Relaxed point defects in Ga3SiCN3 (Pm)

Each is one defect in a periodic cell, named by the atoms that it adds and removes. Nearby atoms may have rearranged, and its site needn't be the most stable one. Unless it was free, the lattice is the bulk crystal's, which may come from another functional.

Cu in place of one Ga atom (C8CuGa23N24Si8, charge -2), loosely relaxed in r2SCAN:
64
Lattice="-5.1097 6.2905 -5.4564 -5.1097 -6.2905 -5.4564 -5.173 6.2905 5.4568" pbc="T T T"
N -8.475 -1.576 -8.183
Si -10.245 1.57 -8.171
N -8.525 1.569 -8.077
C -10.86 3.155 -7.366
Ga -7.698 0.03 -7.315
Ga -7.699 3.109 -7.315
Ga -10.246 3.153 -5.467
N -13.47 6.226 -5.473
N -8.291 -0.01 -5.426
N -8.291 3.152 -5.424
N -8.284 6.282 -5.439
Ga -7.688 -1.577 -4.508
Ga -7.698 1.57 -4.511
Ga -7.687 4.72 -4.508
Ga -12.841 4.753 -4.518
N -5.733 -4.721 -4.404
N -5.723 -1.573 -4.408
N -10.851 1.571 -4.422
N -5.72 1.571 -4.414
N -10.858 4.715 -4.416
N -5.722 4.715 -4.411
Si -10.269 7.861 -2.75
N -8.507 -1.585 -2.743
Si -5.147 -1.573 -2.724
N -3.365 -1.574 -2.725
Si -10.283 1.571 -2.73
N -8.503 1.572 -2.735
Si -5.149 1.571 -2.723
N -3.365 1.572 -2.724
Si -10.285 4.719 -2.73
N -8.507 4.726 -2.743
Si -5.146 4.714 -2.727
N -8.475 7.861 -2.695
C -5.734 -0.001 -1.915
C -10.882 3.14 -1.925
C -5.735 3.143 -1.916
C -10.869 6.29 -1.91
C -5.75 6.275 -1.909
C -10.87 9.432 -1.91
Ga -7.735 0.002 -1.789
Ga -2.585 -0.009 -1.825
Ga -7.735 3.141 -1.788
Ga -2.586 3.151 -1.823
Ga -7.731 6.279 -1.804
Ga -7.732 9.444 -1.804
Ga -10.253 0.012 -0.002
Ga -5.155 0.019 0.006
Ga -10.257 3.131 -0.001
Ga -5.156 3.121 0.006
N -3.175 3.15 0.019
N -8.366 3.211 -0.017
Ga -10.284 6.281 -0.002
N -8.329 6.303 0.045
Ga -5.136 6.279 -0.01
Ga -10.285 9.441 -0.003
N -8.33 9.423 0.045
Ga -7.732 4.682 0.939
Cu -7.626 1.584 0.996
N -5.591 1.57 1.037
Ga -2.592 1.57 0.957
N -5.749 4.717 1.039
Ga -7.716 7.863 0.957
Si -5.175 4.713 2.725
C -5.772 6.291 3.532

Cu in place of one Ga atom (C8CuGa23N24Si8, atomic moments summing to 1.5 μB), loosely relaxed in r2SCAN:
64
Lattice="-5.1097 6.2905 -5.4564 -5.1097 -6.2905 -5.4564 -5.173 6.2905 5.4568" pbc="T T T"
N -8.468 -1.569 -8.19
Si -10.25 1.566 -8.176
N -8.468 1.57 -8.19
C -10.836 3.151 -7.364
Ga -7.692 0 -7.28
Ga -7.69 3.144 -7.281
Ga -10.243 0 -5.454
Ga -10.249 3.151 -5.456
N -8.285 0.001 -5.429
N -8.292 3.148 -5.432
N -8.301 6.291 -5.42
Cu -5.115 6.29 -5.437
Ga -7.673 -1.577 -4.514
Ga -7.674 1.578 -4.514
Ga -12.846 4.732 -4.522
Ga -7.693 4.721 -4.496
N -5.745 -4.703 -4.381
N -5.701 -1.579 -4.418
N -10.851 1.572 -4.414
N -5.701 1.58 -4.418
N -10.861 4.724 -4.414
N -5.747 4.703 -4.378
N -8.482 -1.581 -2.74
Si -5.127 -1.572 -2.73
N -3.344 -1.569 -2.723
Si -10.257 1.587 -2.732
N -8.483 1.583 -2.74
Si -5.127 1.573 -2.729
N -3.345 1.571 -2.724
Si -10.285 4.721 -2.725
N -8.504 4.719 -2.718
Si -5.141 4.724 -2.72
Si -10.285 7.861 -2.725
N -8.504 7.863 -2.72
C -5.719 0 -1.924
C -10.869 3.146 -1.913
C -5.726 3.14 -1.906
C -10.875 6.291 -1.909
C -5.733 6.29 -1.899
C -10.869 9.437 -1.913
Ga -7.712 0.001 -1.846
Ga -2.563 0.002 -1.794
Ga -7.72 3.147 -1.819
Ga -2.58 3.148 -1.825
Ga -7.726 6.292 -1.816
Ga -7.72 9.435 -1.82
N -8.31 0.002 -0.032
Ga -5.148 0.001 -0.009
Ga -10.279 3.119 -0.007
N -8.324 3.147 0.029
Ga -5.139 3.141 0.002
N -3.182 3.145 0.024
Ga -10.274 6.291 -0.006
N -8.32 6.292 0.033
N -8.324 9.437 0.028
Ga -10.279 9.464 -0.006
Ga -7.735 1.561 0.935
N -5.75 1.569 1.042
Ga -2.582 1.57 0.959
Ga -7.714 4.718 0.954
N -5.741 4.72 1.044
Ga -7.714 7.866 0.954
Si -5.146 4.705 2.726
C -5.734 6.292 3.51

Cu in place of one Ga atom (C8CuGa23N24Si8, charge +2, atomic moments summing to 1.5 μB), loosely relaxed in r2SCAN:
64
Lattice="-5.1097 6.2905 -5.4564 -5.1097 -6.2905 -5.4564 -5.173 6.2905 5.4568" pbc="T T T"
N -8.456 -1.568 -8.182
Si -10.222 1.558 -8.187
N -8.457 1.57 -8.181
C -10.844 3.142 -7.373
Ga -7.682 0.001 -7.266
Ga -7.691 3.144 -7.27
Ga -10.238 0 -5.456
Ga -10.246 3.144 -5.456
Cu -5.132 6.292 -5.451
N -8.288 0.001 -5.425
N -8.294 3.147 -5.428
N -13.467 6.292 -5.444
N -8.296 6.291 -5.413
Ga -7.679 -1.573 -4.512
Ga -7.679 1.575 -4.513
Ga -12.839 4.709 -4.502
Ga -7.689 4.718 -4.5
N -5.71 -4.699 -4.408
N -5.707 -1.575 -4.419
N -10.855 1.563 -4.404
N -5.707 1.575 -4.419
N -10.864 4.722 -4.424
N -5.711 4.7 -4.407
N -8.486 -1.579 -2.731
Si -5.127 -1.573 -2.741
N -3.351 -1.571 -2.722
Si -10.251 1.61 -2.736
N -8.487 1.581 -2.732
Si -5.127 1.576 -2.741
N -3.351 1.573 -2.722
Si -10.275 4.725 -2.741
N -8.498 4.719 -2.727
Si -5.111 4.734 -2.728
Si -10.276 7.857 -2.741
N -8.498 7.864 -2.727
C -5.74 0.001 -1.902
C -5.734 3.149 -1.916
C -10.874 3.155 -1.912
C -10.872 6.291 -1.912
C -5.733 6.291 -1.904
C -10.875 9.427 -1.911
Ga -7.744 0.001 -1.839
Ga -2.604 0.001 -1.793
Ga -2.581 3.147 -1.814
Ga -7.723 3.153 -1.815
Ga -7.727 6.291 -1.815
Ga -7.723 9.428 -1.816
Ga -5.139 0.001 -0.002
Ga -10.263 3.149 -0.021
Ga -5.137 3.15 0.004
N -3.185 3.146 0.029
N -8.319 3.152 0.029
Ga -10.268 6.292 -0.015
N -8.321 6.292 0.029
Ga -10.264 9.434 -0.02
N -8.319 9.432 0.029
Ga -7.731 1.583 0.954
N -5.756 1.568 1.033
Ga -2.579 1.573 0.956
Ga -7.717 4.724 0.956
Ga -7.717 7.859 0.956
N -5.744 4.728 1.053
Si -5.141 4.683 2.723
C -5.766 6.29 3.526

Cu in place of one Ga atom (C8CuGa23N24Si8, charge -1, atomic moments summing to 0.8 μB), relaxed in r2SCAN:
64
Lattice="-5.1097 6.2905 -5.4564 -5.1097 -6.2905 -5.4564 -5.173 6.2905 5.4568" pbc="T T T"
N -8.47 -1.574 -8.188
Si -10.263 1.581 -8.191
N -8.471 1.575 -8.188
C -10.832 3.158 -7.351
Ga -7.699 0.001 -7.285
Ga -7.689 3.144 -7.281
Ga -5.114 -3.175 -5.451
Ga -10.25 0 -5.46
Ga -10.248 3.159 -5.453
Ga -5.115 3.177 -5.451
N -8.289 0 -5.431
N -8.293 3.148 -5.432
N -8.294 6.291 -5.42
Ga -7.674 -1.577 -4.512
Ga -7.674 1.578 -4.512
Ga -12.852 4.733 -4.524
Ga -7.662 4.719 -4.498
N -5.742 -4.655 -4.372
N -5.705 -1.565 -4.414
N -10.851 1.581 -4.424
N -5.705 1.565 -4.415
N -10.859 4.726 -4.406
N -5.742 4.658 -4.373
N -8.487 -1.581 -2.739
Si -5.134 -1.568 -2.726
N -3.349 -1.569 -2.724
Si -10.269 1.572 -2.73
N -8.488 1.582 -2.74
Si -5.135 1.569 -2.726
N -3.349 1.57 -2.725
Si -10.283 4.719 -2.72
N -8.502 4.718 -2.72
Si -5.153 4.711 -2.735
Si -10.283 7.864 -2.721
N -8.503 7.864 -2.72
C -5.721 0 -1.916
C -10.867 3.144 -1.913
C -5.722 3.134 -1.896
C -10.875 6.291 -1.908
C -5.731 6.291 -1.908
C -10.867 9.438 -1.913
Ga -7.72 0.001 -1.835
Ga -2.549 0.001 -1.798
Ga -7.717 3.144 -1.818
Ga -2.579 3.147 -1.824
Ga -7.722 6.292 -1.819
Ga -7.717 9.438 -1.818
Cu -10.278 0.005 -0.032
N -8.294 0.002 -0.019
Ga -5.141 0.001 -0.002
Ga -5.139 3.133 0.002
N -3.183 3.144 0.024
N -8.326 3.15 0.028
Ga -10.277 6.291 0
N -8.32 6.292 0.033
N -8.326 9.434 0.027
Ga -7.742 1.56 0.932
N -5.749 1.566 1.05
Ga -2.553 1.573 0.958
Ga -7.713 4.715 0.954
N -5.741 4.71 1.033
Ga -7.714 7.868 0.954
Si -5.159 4.719 2.727
C -5.734 6.29 3.493

Cu in place of one Ga atom (C8CuGa23N24Si8, charge +1, atomic moments summing to 2.3 μB), loosely relaxed in r2SCAN:
64
Lattice="-5.1097 6.2905 -5.4564 -5.1097 -6.2905 -5.4564 -5.173 6.2905 5.4568" pbc="T T T"
N -8.458 -1.569 -8.182
Si -10.23 1.561 -8.177
N -8.459 1.57 -8.182
C -10.841 3.143 -7.373
Ga -7.681 0.001 -7.273
Ga -7.689 3.144 -7.275
Ga -10.241 0.001 -5.458
Ga -10.247 3.144 -5.453
Ga -10.249 6.291 -5.454
Cu -5.125 6.291 -5.453
N -8.288 0.001 -5.428
N -8.293 3.147 -5.429
N -13.456 6.291 -5.443
N -8.292 6.291 -5.417
Ga -7.679 -1.572 -4.513
Ga -7.679 1.574 -4.513
Ga -12.839 4.71 -4.503
Ga -7.685 4.719 -4.502
N -5.711 -4.69 -4.404
N -5.707 -1.573 -4.416
N -10.854 1.564 -4.407
N -5.707 1.574 -4.416
N -10.862 4.723 -4.421
N -5.711 4.692 -4.404
N -8.487 -1.578 -2.732
Si -5.134 -1.573 -2.731
N -3.353 -1.572 -2.723
Si -10.258 1.607 -2.729
N -8.487 1.579 -2.732
Si -5.133 1.575 -2.732
N -3.352 1.573 -2.724
Si -10.279 4.725 -2.731
N -8.498 4.719 -2.727
Si -5.12 4.731 -2.72
Si -10.28 7.858 -2.732
N -8.498 7.864 -2.728
C -5.734 0.001 -1.904
C -5.731 3.149 -1.918
C -10.871 3.154 -1.914
C -10.868 6.291 -1.915
C -5.73 6.291 -1.909
C -10.871 9.428 -1.913
Ga -7.74 0 -1.84
Ga -2.601 0.001 -1.799
Ga -2.579 3.147 -1.818
Ga -7.722 3.153 -1.819
Ga -7.725 6.292 -1.82
Ga -7.722 9.429 -1.819
Ga -10.267 3.149 -0.017
Ga -5.139 3.148 0.004
N -3.184 3.146 0.027
N -8.319 3.151 0.028
Ga -10.272 6.291 -0.012
N -8.321 6.291 0.028
Ga -10.267 9.433 -0.017
N -8.318 9.432 0.028
Ga -7.73 1.582 0.954
N -5.753 1.57 1.035
Ga -2.576 1.574 0.954
Ga -7.717 4.723 0.953
N -5.744 4.728 1.05
Ga -7.717 7.86 0.953
Si -5.148 4.685 2.727
C -5.765 6.291 3.508

Cu in place of one Ga atom (C8CuGa23N24Si8, charge +4), loosely relaxed in r2SCAN:
64
Lattice="-5.1097 6.2905 -5.4564 -5.1097 -6.2905 -5.4564 -5.173 6.2905 5.4568" pbc="T T T"
N -8.564 -1.69 -8.284
Si -10.64 1.581 -8.19
C -10.835 3.155 -7.358
Cu -8.573 -0.05 -7.235
Ga -7.591 3.357 -7.144
Ga -5.127 -3.142 -5.445
Ga -10.267 3.136 -5.446
N -8.321 3.159 -5.419
N -13.447 6.301 -5.413
N -8.301 6.296 -5.447
N -8.396 0.039 -5.309
Ga -5.082 0.003 -5.281
Ga -7.71 -1.545 -4.528
Ga -7.708 1.59 -4.493
Ga -12.843 4.723 -4.509
Ga -7.705 4.749 -4.515
N -5.764 4.722 -4.457
N -5.744 -4.719 -4.428
N -5.732 -1.578 -4.419
N -10.905 1.617 -4.39
N -5.733 1.59 -4.427
N -10.863 4.746 -4.404
Si -10.244 4.581 -2.79
Si -5.2 4.629 -2.803
N -8.455 7.893 -2.756
Si -10.183 8.051 -2.844
N -8.501 -1.552 -2.733
Si -5.152 -1.563 -2.726
N -3.371 -1.586 -2.723
Si -10.295 1.585 -2.717
N -8.522 1.597 -2.712
Si -5.159 1.567 -2.717
N -3.382 1.574 -2.731
N -8.511 4.74 -2.711
N -12.112 6.729 -2.129
C -10.926 6.395 -1.984
C -5.748 -0.008 -1.919
C -5.787 3.128 -1.922
C -10.898 3.16 -1.882
C -5.659 6.263 -1.896
C -10.836 9.477 -1.919
Ga -7.737 0.015 -1.845
Ga -2.586 0.038 -1.83
Ga -7.748 3.13 -1.806
Ga -2.611 3.167 -1.833
Ga -7.763 6.296 -1.806
Ga -7.761 9.494 -1.811
Ga -5.129 3.217 -0.06
Ga -5.117 -0.01 -0.042
Ga -0.014 -0.004 -0.013
N -3.194 3.184 0.007
N -8.346 6.294 0.014
Ga -10.269 9.446 0.006
N -8.326 9.448 0.008
N -8.352 3.131 0.082
Ga -5.212 6.321 0.122
Ga -7.572 1.558 0.74
Ga -2.629 1.595 0.864
N -5.677 1.605 0.99
Ga -7.729 4.71 0.967
N -5.783 4.719 1.05
Ga -7.748 7.898 0.963
Si -5.165 4.778 2.717
C -5.774 6.315 3.548

Cu in place of one Ga atom (C8CuGa23N24Si8, charge +3, atomic moments summing to 0.8 μB), loosely relaxed in r2SCAN:
64
Lattice="-5.1097 6.2905 -5.4564 -5.1097 -6.2905 -5.4564 -5.173 6.2905 5.4568" pbc="T T T"
Si -10.309 1.579 -8.204
N -8.545 1.554 -8.152
N -8.521 -1.557 -8.134
C -10.886 3.136 -7.357
Ga -7.73 3.109 -7.262
Cu -8.306 0 -6.824
N -6.402 0.32 -6.759
Ga -10.281 3.099 -5.484
Ga -10.264 6.268 -5.459
Ga -5.14 -3.151 -5.445
N -8.326 3.097 -5.418
Ga -5.131 3.151 -5.434
N -13.467 6.279 -5.405
N -8.324 6.276 -5.409
Ga -5.134 6.284 -5.447
Ga -5.054 0.024 -5.083
Ga -7.775 -1.509 -4.53
Ga -7.755 1.53 -4.479
Ga -7.686 4.693 -4.523
N -5.751 -4.721 -4.42
N -5.779 -1.58 -4.388
N -10.885 1.558 -4.392
Ga -12.878 4.736 -4.449
N -10.883 4.682 -4.445
N -5.741 4.711 -4.407
N -5.775 1.607 -4.346
Si -10.213 4.487 -2.87
Si -10.192 8.127 -2.855
N -8.539 -1.554 -2.726
Si -5.182 -1.591 -2.682
N -3.401 -1.594 -2.712
Si -10.317 1.536 -2.7
N -8.542 1.546 -2.706
Si -5.175 1.588 -2.658
N -3.396 1.577 -2.709
N -8.498 4.683 -2.73
Si -5.176 4.699 -2.73
N -8.503 7.885 -2.728
C -10.795 6.15 -2.096
C -5.763 -0.005 -1.888
C -10.908 3.126 -1.897
C -5.775 3.146 -1.875
C -5.768 6.286 -1.9
C -10.902 9.464 -1.889
Ga -7.749 -0.008 -1.782
Ga -2.623 -0.008 -1.803
Ga -7.746 3.103 -1.785
Ga -2.623 3.169 -1.801
Ga -7.779 6.276 -1.811
Ga -7.745 9.48 -1.788
Ga -5.171 3.167 -0.009
N -3.224 3.161 0.046
N -8.373 6.289 0.037
Ga -5.29 6.275 0.039
N -8.363 3.119 0.059
N -8.359 9.448 0.056
Ga -2.584 1.573 0.923
Ga -7.782 1.534 1.001
Ga -7.758 4.684 0.977
Ga -7.746 7.887 0.979
N -5.786 1.547 1.066
N -5.786 4.711 1.07
Si -5.206 4.757 2.757
C -5.813 6.291 3.575

V in place of one Ga atom (C8Ga23N24Si8V, charge +2), loosely relaxed in r2SCAN:
64
Lattice="-5.1097 6.2905 -5.4564 -5.1097 -6.2905 -5.4564 -5.173 6.2905 5.4568" pbc="T T T"
N -8.451 1.572 -8.267
N -8.466 -1.575 -8.184
Si -10.293 1.571 -8.191
C -10.831 3.141 -7.37
Ga -7.671 -0.047 -7.255
Ga -7.672 3.19 -7.254
Ga -5.173 -3.15 -5.458
Ga -10.253 0.009 -5.459
Ga -5.106 -0.002 -5.453
Ga -10.253 3.133 -5.459
Ga -5.106 3.143 -5.453
Ga -10.251 6.249 -5.482
N -8.296 0.003 -5.435
N -8.296 3.14 -5.434
N -8.307 6.291 -5.42
N -13.4 6.375 -5.38
Ga -7.689 -1.572 -4.505
Ga -7.674 1.571 -4.518
Ga -12.807 4.685 -4.477
Ga -7.688 4.714 -4.505
N -5.734 -4.719 -4.419
N -5.707 -1.578 -4.417
N -10.857 1.571 -4.412
N -5.705 1.571 -4.416
N -10.852 4.716 -4.412
N -5.705 4.72 -4.418
N -8.494 -1.565 -2.717
Si -5.139 -1.581 -2.73
N -3.356 -1.574 -2.728
Si -10.281 1.571 -2.731
N -8.498 1.571 -2.733
Si -5.134 1.571 -2.731
N -3.354 1.571 -2.728
Si -10.275 4.715 -2.722
N -8.493 4.705 -2.717
Si -5.139 4.723 -2.73
Si -10.289 7.861 -2.677
N -8.517 7.862 -2.731
Ga -7.71 0.008 -1.87
C -5.731 -0.004 -1.917
C -10.864 3.143 -1.912
Ga -7.71 3.132 -1.87
C -5.732 3.146 -1.917
C -10.868 6.283 -1.907
C -5.721 6.292 -1.914
C -10.868 9.44 -1.907
Ga -2.585 0.009 -1.815
Ga -2.584 3.133 -1.815
Ga -7.722 6.289 -1.825
Ga -7.722 9.435 -1.824
Ga -0.062 0.003 -0.002
N -3.2 3.142 0.036
Ga -5.142 3.183 -0.026
N -8.322 6.276 0.021
N -8.322 9.447 0.024
N -8.292 3.057 0.078
V -7.733 1.57 0.964
Ga -2.602 1.572 0.955
Ga -7.698 4.748 0.979
N -5.743 4.717 1.045
Ga -7.716 7.861 0.952
N -5.861 1.571 1.054
Si -5.166 4.718 2.734
C -5.755 6.289 3.546

V in place of one Ga atom (C8Ga23N24Si8V, atomic moments summing to 1.8 μB), relaxed in r2SCAN:
64
Lattice="-5.1097 6.2905 -5.4564 -5.1097 -6.2905 -5.4564 -5.173 6.2905 5.4568" pbc="T T T"
N -8.469 -1.577 -8.181
Si -10.259 1.571 -8.165
N -8.486 1.571 -8.139
C -10.845 3.151 -7.365
Ga -7.692 -0.006 -7.268
Ga -7.693 3.148 -7.268
Ga -5.126 -3.142 -5.461
Ga -5.114 0.001 -5.461
Ga -10.253 3.143 -5.458
Ga -5.114 3.141 -5.462
N -8.296 -0.004 -5.422
N -8.296 3.146 -5.421
N -13.445 6.267 -5.441
N -8.287 6.29 -5.428
Ga -7.688 -1.576 -4.505
Ga -7.689 1.571 -4.504
Ga -12.828 4.704 -4.501
Ga -7.687 4.719 -4.505
N -5.706 -4.72 -4.406
N -5.716 -1.57 -4.415
N -10.856 1.571 -4.413
N -5.717 1.571 -4.417
N -10.856 4.715 -4.417
N -5.715 4.712 -4.415
N -8.503 -1.577 -2.73
Si -5.142 -1.573 -2.727
N -3.36 -1.572 -2.724
Si -10.282 1.572 -2.727
N -8.5 1.572 -2.726
Si -5.141 1.571 -2.73
N -3.359 1.571 -2.726
Si -10.284 4.717 -2.73
N -8.503 4.72 -2.73
Si -5.141 4.714 -2.727
Si -10.27 7.861 -2.73
N -8.484 7.862 -2.722
C -5.73 -0.001 -1.916
C -10.874 3.145 -1.917
C -5.731 3.142 -1.916
C -10.871 6.29 -1.916
C -5.735 6.282 -1.909
C -10.872 9.432 -1.916
Ga -7.723 -0.007 -1.834
Ga -2.584 0 -1.82
Ga -7.723 3.15 -1.833
Ga -2.584 3.142 -1.818
Ga -7.724 6.286 -1.818
Ga -7.725 9.438 -1.817
Ga -5.138 -0.001 -0.005
Ga -0.015 -0.007 -0.005
Ga -5.14 3.143 -0.006
N -3.179 3.142 0.03
N -8.338 3.166 0.017
N -8.329 6.294 0.028
Ga -5.143 6.288 -0.002
N -8.33 9.43 0.029
V -7.732 1.571 0.953
N -5.7 1.571 1.039
Ga -2.574 1.571 0.953
Ga -7.719 4.729 0.956
N -5.747 4.717 1.04
Ga -7.719 7.862 0.955
Si -5.175 4.716 2.727
C -5.764 6.289 3.539

V in place of one Ga atom (C8Ga23N24Si8V, charge -2, atomic moments summing to 3 μB), loosely relaxed in r2SCAN:
64
Lattice="-5.1097 6.2905 -5.4564 -5.1097 -6.2905 -5.4564 -5.173 6.2905 5.4568" pbc="T T T"
N -8.475 -1.573 -8.18
Si -10.267 1.584 -8.17
N -8.475 1.574 -8.18
Ga -7.7 0.001 -7.279
Ga -7.688 3.143 -7.28
C -10.835 3.165 -7.344
Ga -10.244 3.167 -5.461
N -8.292 0.001 -5.427
N -8.293 3.148 -5.434
N -13.352 6.292 -5.438
N -8.27 6.292 -5.428
Ga -7.666 -1.577 -4.51
Ga -7.665 1.578 -4.511
Ga -12.83 4.737 -4.517
Ga -7.678 4.706 -4.488
N -5.698 -1.574 -4.429
N -10.83 1.611 -4.436
N -5.698 1.577 -4.429
N -10.831 4.731 -4.408
N -5.769 -4.628 -4.328
N -5.769 4.631 -4.327
N -8.486 -1.577 -2.74
Si -5.142 -1.577 -2.738
N -3.362 -1.584 -2.735
Si -10.281 1.562 -2.708
N -8.486 1.578 -2.74
Si -5.142 1.579 -2.738
N -3.362 1.586 -2.735
Si -10.286 4.722 -2.718
N -8.504 4.72 -2.708
Si -5.157 4.708 -2.713
Si -10.286 7.861 -2.717
N -8.504 7.862 -2.707
C -5.711 0.001 -1.932
C -5.725 3.126 -1.887
C -10.879 3.16 -1.927
C -10.876 6.291 -1.909
C -5.726 6.291 -1.893
C -10.879 9.423 -1.927
Ga -7.723 0.001 -1.811
Ga -2.571 0.001 -1.844
Ga -7.716 3.136 -1.809
Ga -2.579 3.149 -1.824
Ga -7.715 6.29 -1.807
Ga -7.716 9.447 -1.81
Ga -5.136 0.001 -0.02
Ga -10.277 3.071 -0.021
N -8.319 3.149 0.036
Ga -5.134 3.125 -0.004
N -3.183 3.144 0.022
Ga -10.277 6.292 -0.001
N -8.32 6.291 0.041
Ga -5.144 6.291 0.016
N -8.318 9.434 0.036
Ga -10.277 9.513 -0.022
Ga -7.719 1.555 0.939
N -5.72 1.561 1.05
Ga -2.568 1.586 0.97
Ga -7.691 4.714 0.955
N -5.721 4.681 1.021
Ga -7.691 7.869 0.955
Si -5.171 4.73 2.749
C -5.815 6.292 3.371
V -5.218 6.29 5.394

V in place of one Ga atom (C8Ga23N24Si8V, charge -1, atomic moments summing to 2.5 μB), loosely relaxed in r2SCAN:
64
Lattice="-5.1097 6.2905 -5.4564 -5.1097 -6.2905 -5.4564 -5.173 6.2905 5.4568" pbc="T T T"
N -8.469 -1.579 -8.181
Si -10.27 1.571 -8.154
N -8.53 1.57 -8.082
C -10.859 3.159 -7.364
Ga -7.7 0.002 -7.274
Ga -7.702 3.139 -7.272
Ga -5.117 -0.001 -5.464
Ga -10.25 3.145 -5.464
Ga -5.118 3.143 -5.464
N -13.458 6.226 -5.454
N -8.294 -0.006 -5.42
N -8.295 3.149 -5.418
N -8.279 6.284 -5.435
Ga -7.685 -1.576 -4.502
Ga -7.695 1.571 -4.502
Ga -12.836 4.704 -4.511
Ga -7.687 4.72 -4.502
N -5.718 -4.72 -4.403
N -5.718 -1.568 -4.412
N -10.855 1.571 -4.417
N -5.721 1.571 -4.414
N -10.859 4.715 -4.419
N -5.72 4.709 -4.412
N -8.508 -1.577 -2.737
Si -5.144 -1.572 -2.728
N -3.359 -1.571 -2.724
Si -10.281 1.571 -2.728
N -8.501 1.571 -2.728
Si -5.143 1.571 -2.724
N -3.36 1.571 -2.728
Si -10.285 4.715 -2.733
N -8.508 4.719 -2.737
Si -5.144 4.713 -2.728
Si -10.262 7.862 -2.743
N -8.476 7.862 -2.713
C -5.727 -0.003 -1.919
C -10.876 3.142 -1.92
C -5.726 3.144 -1.919
C -10.874 6.291 -1.919
C -5.749 6.272 -1.908
C -10.876 9.432 -1.92
Ga -7.718 0.003 -1.804
Ga -2.581 -0.002 -1.822
Ga -7.716 3.139 -1.804
Ga -2.581 3.144 -1.821
Ga -7.731 6.278 -1.816
Ga -7.732 9.446 -1.815
Ga -5.136 0.009 -0.012
Ga -10.28 3.147 -0.002
Ga -5.134 3.134 -0.012
N -3.169 3.149 0.023
N -8.346 3.208 0.002
N -8.335 6.304 0.03
Ga -5.139 6.288 -0.008
N -8.336 9.42 0.031
Ga -10.281 12.575 -0.003
Ga -7.725 4.73 0.946
V -7.694 1.572 0.97
N -5.621 1.572 1.023
Ga -2.582 1.571 0.951
N -5.748 4.718 1.037
Ga -7.717 7.862 0.954
Si -5.175 4.717 2.723
C -5.766 6.29 3.536

V in place of one Ga atom (C8Ga23N24Si8V, charge +1, atomic moments summing to 0.9 μB), loosely relaxed in r2SCAN:
64
Lattice="-5.1097 6.2905 -5.4564 -5.1097 -6.2905 -5.4564 -5.173 6.2905 5.4568" pbc="T T T"
N -8.471 -1.582 -8.182
Si -10.283 1.566 -8.188
N -8.486 1.566 -8.225
C -10.843 3.139 -7.374
Ga -7.688 -0.02 -7.275
Ga -7.689 3.152 -7.275
Ga -5.15 -3.151 -5.465
Ga -10.255 3.131 -5.466
N -8.298 -0.005 -5.437
N -8.297 3.132 -5.436
N -13.414 6.299 -5.398
N -8.303 6.284 -5.426
Ga -7.692 -1.579 -4.51
Ga -7.684 1.563 -4.515
Ga -12.817 4.677 -4.486
Ga -7.692 4.707 -4.512
N -5.725 -4.724 -4.424
N -5.712 -1.58 -4.424
N -10.858 1.564 -4.416
N -5.713 1.565 -4.419
N -10.853 4.706 -4.42
N -5.712 4.711 -4.422
N -8.5 -1.573 -2.724
Si -5.143 -1.584 -2.735
N -3.361 -1.578 -2.727
Si -10.283 1.565 -2.732
N -8.5 1.565 -2.731
Si -5.14 1.565 -2.734
N -3.358 1.565 -2.73
Si -10.282 4.711 -2.732
N -8.499 4.705 -2.725
Si -5.143 4.713 -2.733
Si -10.292 7.855 -2.722
N -8.509 7.859 -2.734
Ga -7.719 -0.005 -1.852
C -5.735 -0.011 -1.923
C -10.871 3.138 -1.918
Ga -7.72 3.136 -1.852
C -5.736 3.139 -1.923
C -10.875 6.282 -1.92
C -5.734 6.282 -1.918
C -10.875 9.428 -1.921
Ga -2.587 -0.003 -1.818
Ga -2.588 3.133 -1.818
Ga -7.728 6.286 -1.828
Ga -7.728 9.43 -1.824
Ga -5.146 -0.024 -0.022
Ga -0.041 -0.008 -0.009
N -3.195 3.136 0.031
Ga -5.147 3.152 -0.022
Ga -10.287 6.287 -0.01
N -8.329 6.282 0.019
Ga -5.145 6.288 -0.01
Ga -10.287 9.425 -0.009
N -8.33 9.429 0.023
N -8.304 3.121 0.059
V -7.753 1.564 0.93
Ga -2.594 1.564 0.949
Ga -7.72 7.854 0.949
N -5.795 1.565 1.031
Ga -7.707 4.743 0.97
N -5.744 4.713 1.038
Si -5.174 4.71 2.726
C -5.761 6.283 3.539

V in place of one Ga atom (C8Ga23N24Si8V, charge -4, atomic moments summing to 3.1 μB), loosely relaxed in r2SCAN:
64
Lattice="-5.1097 6.2905 -5.4564 -5.1097 -6.2905 -5.4564 -5.173 6.2905 5.4568" pbc="T T T"
N -8.52 -1.608 -8.137
Si -10.271 1.583 -8.145
N -8.543 1.625 -8.057
Ga -7.671 0.038 -7.401
C -10.876 3.162 -7.364
Ga -7.686 3.138 -7.298
N -13.583 6.077 -5.614
Ga -10.218 -0.021 -5.489
N -8.27 -0.005 -5.469
Ga -10.226 3.163 -5.482
N -8.279 3.163 -5.433
N -8.297 6.291 -5.431
Ga -7.679 -1.57 -4.539
Ga -7.674 1.573 -4.538
Ga -7.703 4.723 -4.494
Ga -12.796 4.823 -4.455
N -5.742 -4.718 -4.377
N -5.713 -1.573 -4.414
N -10.838 1.57 -4.437
N -5.707 1.578 -4.395
N -10.804 4.695 -4.4
N -5.738 4.714 -4.398
N -8.505 -1.583 -2.782
N -8.521 1.579 -2.767
Si -5.154 -1.572 -2.719
N -3.378 -1.567 -2.721
Si -10.292 1.574 -2.73
Si -5.156 1.573 -2.709
N -3.362 1.572 -2.724
Si -10.275 4.715 -2.711
N -8.489 4.718 -2.716
Si -5.171 4.71 -2.703
Si -10.264 7.872 -2.713
N -8.484 7.872 -2.652
C -5.727 0.001 -1.925
C -10.883 3.143 -1.922
C -5.742 3.132 -1.906
C -10.846 6.285 -1.897
C -5.76 6.288 -1.91
C -10.865 9.449 -1.898
Ga -7.718 0.021 -1.837
Ga -2.603 -0.004 -1.822
Ga -7.72 3.1 -1.761
Ga -2.583 3.147 -1.82
Ga -7.731 6.28 -1.785
Ga -7.736 9.478 -1.781
Ga -5.179 0.025 0.009
Ga -0.04 0.007 -0.041
Ga -10.251 3.114 -0.013
Ga -5.131 3.142 -0.004
N -3.165 3.143 0.017
N -8.36 3.221 0.009
Ga -10.261 6.302 -0.005
Ga -10.248 9.445 0.001
N -8.315 6.307 0.064
N -8.303 9.455 0.077
V -7.694 1.345 0.894
Ga -2.599 1.575 0.988
Ga -7.708 4.695 0.953
N -5.739 4.721 1.049
Ga -7.704 7.879 0.956
N -5.567 1.604 1.059
Si -5.181 4.719 2.73
C -5.806 6.293 3.505
